Relaxed structures: CaAgF4

In CaAgF4, a fraction x of the Ca atoms was replaced by Sr. Every composition used one cell of 12 atoms with 2 of these sites, and the atoms and the lattice relaxed.

SrCaAg2F8 (I422), relaxed in PBEsol (VASP):
{"group": "I422", "cell": {"a": 5.645, "c": 10.873}, "sites": [["Ag", "4d", 0, 0.5, 0.25], ["Ca", "2b", 0, 0, 0.5], ["F", "16k", 0.18, 0.3031, 0.3832], ["Sr", "2a", 0, 0, 0]]}

SrAgF4 (I4/mcm), relaxed in PBEsol (VASP):
{"group": "I4/mcm", "cell": {"a": 5.771, "c": 11.021}, "sites": [["Ag", "4d", 0, 0.5, 0], ["F", "16l", 0.1849, 0.3151, 0.3691], ["Sr", "4a", 0, 0, 0.25]]}
